Relaxed structures from a DFT study of MoOCl4 adsorbed on bare NiAl(110)

They can include metastable forms and reference structures, such as a clean host or a free molecule. Learned potentials proposed many of the starting structures, and made any amorphous part.

A slab (Al32Cl4MoNi32O), relaxed in r2SCAN+rVV10 with the first 32 atoms held:
70
Lattice="11.4299 0 0 -5.7149 8.0822 0 0 0 27" pbc="T T F"
Al 1.429 0 5
Al 4.286 0 5
Al 7.144 0 5
Al 10.001 0 5
Ni 0 2.021 5
Ni 2.857 2.021 5
Ni 5.715 2.021 5
Ni 8.572 2.021 5
Al -1.429 4.041 5
Al 1.429 4.041 5
Al 4.286 4.041 5
Al 7.144 4.041 5
Ni -2.857 6.062 5
Ni 0 6.062 5
Ni 2.857 6.062 5
Ni 5.715 6.062 5
Ni 0 0 7.021
Ni 2.857 0 7.021
Ni 5.715 0 7.021
Ni 8.572 0 7.021
Al -1.429 2.021 7.021
Al 1.429 2.021 7.021
Al 4.286 2.021 7.021
Al 7.144 2.021 7.021
Ni -2.857 4.041 7.021
Ni 0 4.041 7.021
Ni 2.857 4.041 7.021
Ni 5.715 4.041 7.021
Al -4.286 6.062 7.021
Al -1.429 6.062 7.021
Al 1.429 6.062 7.021
Al 4.286 6.062 7.021
Al 1.429 -0.001 9.019
Al 4.286 0.002 9.01
Al 7.137 0.005 9.023
Al 10.002 0 9.008
Ni 5.713 2.014 8.989
Ni 8.588 2.027 9.043
Al -1.435 4.041 9.031
Al 1.444 4.04 9.036
Al 4.302 4.041 9.007
Al 7.126 4.042 9.003
Ni 5.717 6.067 8.979
Ni -0.004 2.031 9.083
Ni 2.842 2.021 9.057
Ni -2.834 6.055 9.061
Ni 0.003 6.055 9.073
Ni 2.838 6.064 9.065
Ni -0.011 0.016 10.891
Ni 2.869 0.001 10.898
Ni 8.581 0.001 10.89
Ni 2.955 4.05 10.891
Ni 5.719 4.043 10.925
Ni 8.487 4.037 10.877
Ni 0.001 4.064 10.923
Ni -0.024 8.064 10.902
Al 4.325 2.012 11.125
Al 7.101 1.995 11.122
Al 4.337 6.085 11.113
Al 7.104 6.081 11.106
Al 1.433 2.029 11.258
Al 9.959 1.996 11.28
Al -1.444 6.058 11.29
Al 1.432 6.084 11.274
O -1.527 2.491 13.116
Mo -0.369 3.773 13.379
Cl 1.489 2.154 13.55
Cl 1.697 5.644 13.453
Cl -1.796 5.723 13.591
Cl 0.037 4.075 15.643

A slab (Al32Cl4MoNi32O), relaxed in r2SCAN+rVV10 with the first 32 atoms held:
70
Lattice="11.4299 0 0 -5.7149 8.0822 0 0 0 27" pbc="T T F"
Al 1.429 0 5
Al 4.286 0 5
Al 7.144 0 5
Al 10.001 0 5
Ni 0 2.021 5
Ni 2.857 2.021 5
Ni 5.715 2.021 5
Ni 8.572 2.021 5
Al -1.429 4.041 5
Al 1.429 4.041 5
Al 4.286 4.041 5
Al 7.144 4.041 5
Ni -2.857 6.062 5
Ni 0 6.062 5
Ni 2.857 6.062 5
Ni 5.715 6.062 5
Ni 0 0 7.021
Ni 2.857 0 7.021
Ni 5.715 0 7.021
Ni 8.572 0 7.021
Al -1.429 2.021 7.021
Al 1.429 2.021 7.021
Al 4.286 2.021 7.021
Al 7.144 2.021 7.021
Ni -2.857 4.041 7.021
Ni 0 4.041 7.021
Ni 2.857 4.041 7.021
Ni 5.715 4.041 7.021
Al -4.286 6.062 7.021
Al -1.429 6.062 7.021
Al 1.429 6.062 7.021
Al 4.286 6.062 7.021
Al 1.443 0.005 9.019
Al 4.297 0 8.997
Ni 2.845 2.018 9.045
Ni 5.713 2.025 8.994
Al -1.438 4.035 9.021
Al 1.426 4.039 9.002
Al 4.298 4.036 9.016
Al 7.143 4.029 9.009
Ni -0.022 6.058 8.971
Al 1.424 8.078 9.042
Al 4.267 8.072 9.049
Ni 0.003 2.01 9.078
Ni 8.595 2 9.091
Ni -2.884 6.064 9.057
Ni 2.871 6.054 9.069
Ni 5.733 6.077 9.065
Ni 2.936 -0.001 10.878
Ni 0.013 4.026 10.879
Ni 2.855 4.04 10.885
Ni 5.735 4.048 10.911
Ni 8.541 4.038 10.902
Ni -5.68 8.078 10.918
Ni -0.044 8.067 10.924
Ni 2.785 8.056 10.982
Al 4.326 2.043 11.13
Al 7.097 2.011 11.125
Al -1.408 6.032 11.117
Al 1.351 6.021 11.071
Al 4.306 6.008 11.178
Al -1.418 2.024 11.251
Al 1.485 2.051 11.277
Al -4.283 6.06 11.304
Cl 3.493 7.007 13.099
O 1.533 1.594 13.15
Mo 0.301 0.387 13.368
Cl -1.416 2.151 13.541
Cl -4.116 6.417 13.605
Cl 5.386 7.98 15.547

A slab (Al32Cl4MoNi32O), relaxed in r2SCAN+rVV10 with the first 32 atoms held:
70
Lattice="11.4299 0 0 -5.7149 8.0822 0 0 0 27" pbc="T T F"
Al 1.429 0 5
Al 4.286 0 5
Al 7.144 0 5
Al 10.001 0 5
Ni 0 2.021 5
Ni 2.857 2.021 5
Ni 5.715 2.021 5
Ni 8.572 2.021 5
Al -1.429 4.041 5
Al 1.429 4.041 5
Al 4.286 4.041 5
Al 7.144 4.041 5
Ni -2.857 6.062 5
Ni 0 6.062 5
Ni 2.857 6.062 5
Ni 5.715 6.062 5
Ni 0 0 7.021
Ni 2.857 0 7.021
Ni 5.715 0 7.021
Ni 8.572 0 7.021
Al -1.429 2.021 7.021
Al 1.429 2.021 7.021
Al 4.286 2.021 7.021
Al 7.144 2.021 7.021
Ni -2.857 4.041 7.021
Ni 0 4.041 7.021
Ni 2.857 4.041 7.021
Ni 5.715 4.041 7.021
Al -4.286 6.062 7.021
Al -1.429 6.062 7.021
Al 1.429 6.062 7.021
Al 4.286 6.062 7.021
Ni 0.015 2.02 8.988
Al -1.44 4.029 9.03
Al 1.455 4.038 9.05
Ni -2.854 6.04 9.027
Ni 5.708 6.044 9.048
Ni -0.005 6.055 8.975
Al -4.273 8.072 8.986
Al -1.436 8.07 9.027
Al 1.414 8.079 8.976
Al 4.294 8.075 9.026
Ni 2.879 2.024 9.088
Ni 5.683 2.035 9.053
Ni 8.569 2.007 9.077
Al 4.263 4.041 9.066
Al 7.147 4.03 9.062
Ni 2.867 6.045 9.064
Ni 5.754 0.003 10.885
Ni 0 4.036 10.885
Ni -5.646 8.079 10.886
Ni -2.894 8.076 10.91
Ni 2.789 8.057 10.855
Ni 5.674 4.046 11.016
Ni -2.813 4.072 10.988
Al -1.384 1.971 11.117
Al 1.383 1.999 11.116
Al 7.136 2.021 11.131
Ni 2.787 4.042 11.131
Al -4.262 6.046 11.116
Al -1.403 6.091 11.119
Al 1.355 6.076 11.097
Al 4.315 1.961 11.245
Al 4.311 6.121 11.168
Cl 8.697 2.68 12.962
O 2.825 4.105 13.089
Mo 4.558 4.105 13.238
Cl 4.457 6.553 13.447
Cl 4.482 1.681 13.55
Cl 6.082 4.162 14.961

A slab (Al32Cl4MoNi32O), relaxed in r2SCAN+rVV10 with the first 32 atoms held:
70
Lattice="11.4299 0 0 -5.7149 8.0822 0 0 0 27" pbc="T T F"
Al 1.429 0 5
Al 4.286 0 5
Al 7.144 0 5
Al 10.001 0 5
Ni 0 2.021 5
Ni 2.857 2.021 5
Ni 5.715 2.021 5
Ni 8.572 2.021 5
Al -1.429 4.041 5
Al 1.429 4.041 5
Al 4.286 4.041 5
Al 7.144 4.041 5
Ni -2.857 6.062 5
Ni 0 6.062 5
Ni 2.857 6.062 5
Ni 5.715 6.062 5
Ni 0 0 7.021
Ni 2.857 0 7.021
Ni 5.715 0 7.021
Ni 8.572 0 7.021
Al -1.429 2.021 7.021
Al 1.429 2.021 7.021
Al 4.286 2.021 7.021
Al 7.144 2.021 7.021
Ni -2.857 4.041 7.021
Ni 0 4.041 7.021
Ni 2.857 4.041 7.021
Ni 5.715 4.041 7.021
Al -4.286 6.062 7.021
Al -1.429 6.062 7.021
Al 1.429 6.062 7.021
Al 4.286 6.062 7.021
Al 1.422 0.002 9.008
Al 4.287 0.013 8.998
Al 7.149 0.02 9.017
Al 10 0.001 9.004
Ni -0.012 2.028 9.006
Ni 8.561 2.02 9.048
Al -1.417 4.05 9.021
Al 4.273 4.05 9.043
Al 7.166 4.045 8.988
Al 1.41 4.051 9.008
Ni -2.876 6.073 9.029
Ni 0.02 6.078 9.039
Ni 2.874 2.047 9.068
Ni 5.725 2.034 9.076
Ni 2.869 6.058 9.127
Ni 5.705 6.052 9.094
Ni 2.875 0.011 10.889
Ni 5.696 0.037 10.899
Ni 8.593 0.026 10.918
Ni -2.825 4.05 10.882
Ni 2.77 4.001 10.905
Ni 5.796 4.009 10.899
Ni 5.687 8.074 10.895
Ni -0.04 4.022 10.957
Al 1.387 1.933 11.052
Al -1.417 2.013 11.132
Al -1.434 6.096 11.079
Al 1.402 6.205 11.142
Al 4.277 2.01 11.24
Al -4.254 6.11 11.218
Al 7.174 1.993 11.342
Al 4.288 6.113 11.35
Cl 1.411 4.634 12.822
Mo 5.572 4.229 13.137
O 4.397 5.572 13.163
Cl 4.046 2.432 13.603
Cl -4.084 5.813 13.579
Cl 7.271 2.467 13.733

A slab (Al32Cl4MoNi32O, net moment 1.6 μB), relaxed in r2SCAN+rVV10 with the first 32 atoms held:
70
Lattice="11.4299 0 0 -5.7149 8.0822 0 0 0 27" pbc="T T F"
Al 1.429 0 5
Al 4.286 0 5
Al 7.144 0 5
Al 10.001 0 5
Ni 0 2.021 5
Ni 2.857 2.021 5
Ni 5.715 2.021 5
Ni 8.572 2.021 5
Al -1.429 4.041 5
Al 1.429 4.041 5
Al 4.286 4.041 5
Al 7.144 4.041 5
Ni -2.857 6.062 5
Ni 0 6.062 5
Ni 2.857 6.062 5
Ni 5.715 6.062 5
Ni 0 0 7.021
Ni 2.857 0 7.021
Ni 5.715 0 7.021
Ni 8.572 0 7.021
Al -1.429 2.021 7.021
Al 1.429 2.021 7.021
Al 4.286 2.021 7.021
Al 7.144 2.021 7.021
Ni -2.857 4.041 7.021
Ni 0 4.041 7.021
Ni 2.857 4.041 7.021
Ni 5.715 4.041 7.021
Al -4.286 6.062 7.021
Al -1.429 6.062 7.021
Al 1.429 6.062 7.021
Al 4.286 6.062 7.021
Al 1.426 0 9.02
Al 7.139 0.009 9.022
Al 9.999 0.004 9.012
Ni 2.848 2.019 9.046
Ni 5.711 2.018 8.984
Al 1.456 4.04 9.012
Al 4.3 4.043 9.004
Al 7.12 4.044 8.999
Ni 5.705 6.07 8.978
Al -1.425 8.081 9.009
Ni -0.002 2.034 9.087
Ni 8.588 2.03 9.055
Al -1.437 4.044 9.054
Ni -2.839 6.056 9.06
Ni 0.014 6.056 9.066
Ni 2.838 6.067 9.059
Ni -0.015 0.022 10.893
Ni 8.572 0.003 10.894
Ni 5.704 4.046 10.921
Ni 8.444 4.044 10.881
Ni 0.07 4.086 10.894
Ni 2.943 4.051 10.886
Ni -2.84 8.081 10.887
Ni -0.016 8.062 10.901
Al 4.322 2.009 11.119
Al 7.093 1.995 11.124
Al 4.325 6.088 11.121
Al 7.091 6.092 11.098
Al 1.446 2.03 11.25
Al 9.968 2.012 11.285
Al -1.434 6.053 11.261
Al 1.443 6.08 11.318
O -1.484 2.553 13.019
Mo -0.254 3.792 13.471
Cl -1.868 5.653 13.513
Cl 1.614 5.712 13.535
Cl 1.512 2.087 13.557
Cl 0.023 4.068 15.739

A slab (Al32Cl4MoNi32O, net moment 0.8 μB), relaxed in rev-vdW-DF2 with the first 32 atoms held:
70
Lattice="11.5225 0 0 -5.7612 8.1476 0 0 0 27.2187" pbc="T T F"
Al 1.441 0 5.04
Al 4.321 0 5.04
Al 7.202 0 5.04
Al 10.082 0 5.04
Ni 0 2.037 5.04
Ni 2.88 2.037 5.04
Ni 5.761 2.037 5.04
Ni 8.641 2.037 5.04
Al -1.441 4.074 5.04
Al 1.441 4.074 5.04
Al 4.321 4.074 5.04
Al 7.202 4.074 5.04
Ni -2.88 6.111 5.04
Ni 0 6.111 5.04
Ni 2.88 6.111 5.04
Ni 5.761 6.111 5.04
Ni 0 0 7.078
Ni 2.88 0 7.078
Ni 5.761 0 7.078
Ni 8.641 0 7.078
Al -1.441 2.037 7.078
Al 1.441 2.037 7.078
Al 4.321 2.037 7.078
Al 7.202 2.037 7.078
Ni -2.88 4.074 7.078
Ni 0 4.074 7.078
Ni 2.88 4.074 7.078
Ni 5.761 4.074 7.078
Al -4.321 6.111 7.078
Al -1.441 6.111 7.078
Al 1.441 6.111 7.078
Al 4.321 6.111 7.078
Al 1.44 0.001 9.094
Al 7.196 0.006 9.098
Al 10.081 0.003 9.084
Ni 2.871 2.036 9.121
Ni 5.759 2.03 9.06
Ni 8.656 2.045 9.114
Al -1.444 4.074 9.115
Al 1.458 4.073 9.103
Al 4.34 4.075 9.078
Al 7.177 4.076 9.071
Ni -2.861 6.104 9.131
Ni 0.009 6.102 9.145
Ni 2.863 6.114 9.133
Ni 5.759 6.122 9.052
Al -1.438 8.146 9.084
Ni -0.003 2.049 9.157
Ni -0.013 0.019 10.984
Ni 2.895 0 10.984
Ni 8.649 0.003 10.984
Ni 0.026 4.106 11.017
Ni 2.976 4.082 10.971
Ni 5.76 4.078 11.017
Ni 8.536 4.072 10.957
Ni -0.021 8.132 10.996
Al 4.356 2.028 11.227
Al 7.161 2.013 11.229
Al 4.363 6.135 11.22
Al 7.161 6.136 11.208
Al 1.452 2.046 11.342
Al 10.043 2.022 11.374
Al -1.454 6.107 11.369
Al 1.449 6.134 11.381
O -1.498 2.522 13.203
Mo -0.321 3.801 13.533
Cl 1.645 5.709 13.593
Cl 1.521 2.172 13.665
Cl -1.828 5.714 13.678
Cl 0.057 4.121 15.797

A slab (Al32Cl4MoNi32O, net moment 1.7 μB), relaxed in vdW-DF2 with the first 32 atoms held:
70
Lattice="11.7522 0 0 -5.8761 8.3101 0 0 0 27.7614" pbc="T T F"
Al 1.469 0 5.141
Al 4.407 0 5.141
Al 7.346 0 5.141
Al 10.283 0 5.141
Ni 0 2.078 5.141
Ni 2.938 2.078 5.141
Ni 5.876 2.078 5.141
Ni 8.814 2.078 5.141
Al -1.469 4.155 5.141
Al 1.469 4.155 5.141
Al 4.407 4.155 5.141
Al 7.346 4.155 5.141
Ni -2.938 6.233 5.141
Ni 0 6.233 5.141
Ni 2.938 6.233 5.141
Ni 5.876 6.233 5.141
Ni 0 0 7.219
Ni 2.938 0 7.219
Ni 5.876 0 7.219
Ni 8.814 0 7.219
Al -1.469 2.078 7.219
Al 1.469 2.078 7.219
Al 4.407 2.078 7.219
Al 7.346 2.078 7.219
Ni -2.938 4.155 7.219
Ni 0 4.155 7.219
Ni 2.938 4.155 7.219
Ni 5.876 4.155 7.219
Al -4.407 6.233 7.219
Al -1.469 6.233 7.219
Al 1.469 6.233 7.219
Al 4.407 6.233 7.219
Ni 5.873 2.069 9.226
Al 7.304 4.161 9.245
Ni 5.856 6.25 9.218
Al 1.464 0.003 9.28
Al 7.343 0.011 9.28
Al 10.275 0.007 9.276
Ni 2.934 2.073 9.278
Ni 8.833 2.094 9.305
Al 1.502 4.154 9.265
Al 4.423 4.158 9.258
Ni -2.918 6.224 9.304
Ni 0.021 6.231 9.281
Ni 2.92 6.243 9.282
Al -1.458 8.305 9.271
Ni -0.007 2.1 9.377
Al -1.464 4.162 9.356
Ni -0.017 0.023 11.214
Ni 3.029 4.168 11.193
Ni 5.847 4.158 11.246
Ni 8.63 4.161 11.176
Ni 0.147 4.269 11.236
Ni -2.913 8.303 11.199
Ni 0.004 8.279 11.231
Ni 2.911 8.298 11.227
Al 4.442 2.058 11.447
Al 7.281 6.266 11.425
Al 7.284 2.05 11.464
Al 4.436 6.26 11.456
Al 10.218 2.033 11.615
Al 1.513 2.083 11.59
Al -1.473 6.23 11.606
Al 1.513 6.266 11.788
O -1.458 2.687 13.312
Cl -1.905 5.83 13.928
Cl 1.56 2.14 13.966
Mo -0.239 3.916 13.967
Cl 1.625 5.898 14.064
Cl -0.048 4.107 16.299

A slab (Al32Cl4MoNi32O), relaxed in rev-vdW-DF2 with the first 32 atoms held:
70
Lattice="11.5225 0 0 -5.7612 8.1476 0 0 0 27.2187" pbc="T T F"
Al 1.441 0 5.04
Al 4.321 0 5.04
Al 7.202 0 5.04
Al 10.082 0 5.04
Ni 0 2.037 5.04
Ni 2.88 2.037 5.04
Ni 5.761 2.037 5.04
Ni 8.641 2.037 5.04
Al -1.441 4.074 5.04
Al 1.441 4.074 5.04
Al 4.321 4.074 5.04
Al 7.202 4.074 5.04
Ni -2.88 6.111 5.04
Ni 0 6.111 5.04
Ni 2.88 6.111 5.04
Ni 5.761 6.111 5.04
Ni 0 0 7.078
Ni 2.88 0 7.078
Ni 5.761 0 7.078
Ni 8.641 0 7.078
Al -1.441 2.037 7.078
Al 1.441 2.037 7.078
Al 4.321 2.037 7.078
Al 7.202 2.037 7.078
Ni -2.88 4.074 7.078
Ni 0 4.074 7.078
Ni 2.88 4.074 7.078
Ni 5.761 4.074 7.078
Al -4.321 6.111 7.078
Al -1.441 6.111 7.078
Al 1.441 6.111 7.078
Al 4.321 6.111 7.078
Al 1.433 0.003 9.082
Al 4.321 0.015 9.072
Al 7.207 0.025 9.09
Al 10.081 0.003 9.079
Ni -0.012 2.045 9.078
Ni 8.632 2.038 9.117
Ni 2.896 2.065 9.14
Ni 5.77 2.052 9.144
Al -1.429 4.084 9.09
Al 1.42 4.088 9.084
Al 4.31 4.086 9.114
Al 7.224 4.079 9.059
Ni -2.898 6.126 9.098
Ni 0.021 6.13 9.116
Ni 2.891 6.11 9.21
Ni 5.749 6.103 9.167
Ni 2.896 0.014 10.982
Ni 5.742 0.044 10.992
Ni 8.659 0.037 11.012
Ni 2.808 4.037 10.983
Ni 5.844 4.04 10.986
Ni -2.85 4.085 10.966
Ni -0.054 4.054 11.038
Ni 5.733 8.143 10.989
Al -1.433 2.034 11.239
Al 1.4 1.958 11.154
Al -1.448 6.147 11.184
Al 1.413 6.262 11.24
Al 4.314 2.031 11.337
Al -4.292 6.158 11.308
Al 7.23 2.016 11.455
Al 4.318 6.172 11.455
Cl 1.414 4.698 12.94
Mo 5.622 4.266 13.251
O 4.438 5.623 13.269
Cl 4.082 2.472 13.71
Cl -4.121 5.853 13.684
Cl 7.321 2.495 13.843

A slab (Al32Cl4MoNi32O), relaxed in vdW-DF2 with the first 32 atoms held:
70
Lattice="11.7522 0 0 -5.8761 8.3101 0 0 0 27.7614" pbc="T T F"
Al 1.469 0 5.141
Al 4.407 0 5.141
Al 7.346 0 5.141
Al 10.283 0 5.141
Ni 0 2.078 5.141
Ni 2.938 2.078 5.141
Ni 5.876 2.078 5.141
Ni 8.814 2.078 5.141
Al -1.469 4.155 5.141
Al 1.469 4.155 5.141
Al 4.407 4.155 5.141
Al 7.346 4.155 5.141
Ni -2.938 6.233 5.141
Ni 0 6.233 5.141
Ni 2.938 6.233 5.141
Ni 5.876 6.233 5.141
Ni 0 0 7.219
Ni 2.938 0 7.219
Ni 5.876 0 7.219
Ni 8.814 0 7.219
Al -1.469 2.078 7.219
Al 1.469 2.078 7.219
Al 4.407 2.078 7.219
Al 7.346 2.078 7.219
Ni -2.938 4.155 7.219
Ni 0 4.155 7.219
Ni 2.938 4.155 7.219
Ni 5.876 4.155 7.219
Al -4.407 6.233 7.219
Al -1.469 6.233 7.219
Al 1.469 6.233 7.219
Al 4.407 6.233 7.219
Ni -0.02 2.05 9.217
Al -1.457 4.159 9.245
Al 7.366 4.154 9.248
Al 4.412 0 9.262
Al 7.351 0.005 9.29
Ni 2.958 2.079 9.286
Ni 5.887 2.093 9.272
Ni 8.813 2.075 9.261
Al 1.435 4.145 9.252
Al 4.408 4.159 9.312
Ni -2.953 6.234 9.263
Ni 0.032 6.25 9.302
Al -4.415 8.308 9.274
Al 4.403 8.296 9.271
Ni 2.935 6.227 9.403
Ni 5.86 6.208 9.38
Ni 2.949 0.016 11.206
Ni 5.867 0.032 11.209
Ni 8.811 0.028 11.234
Ni 5.998 4.046 11.237
Ni -2.875 4.129 11.171
Ni -0.048 4.147 11.214
Ni 2.805 4.15 11.159
Ni 5.862 8.304 11.218
Al 1.408 2.065 11.432
Al -1.475 6.241 11.404
Al -1.447 2.062 11.464
Al 4.389 2.057 11.556
Al -4.354 6.264 11.553
Al 4.37 6.307 11.681
Al 7.394 2.021 11.793
Al 1.41 6.241 11.757
O 4.526 5.729 13.46
Mo 5.707 4.341 13.57
Cl 4.053 2.552 13.961
Cl -4.199 5.96 13.971
Cl 1.222 6.299 13.951
Cl 7.41 2.471 14.188
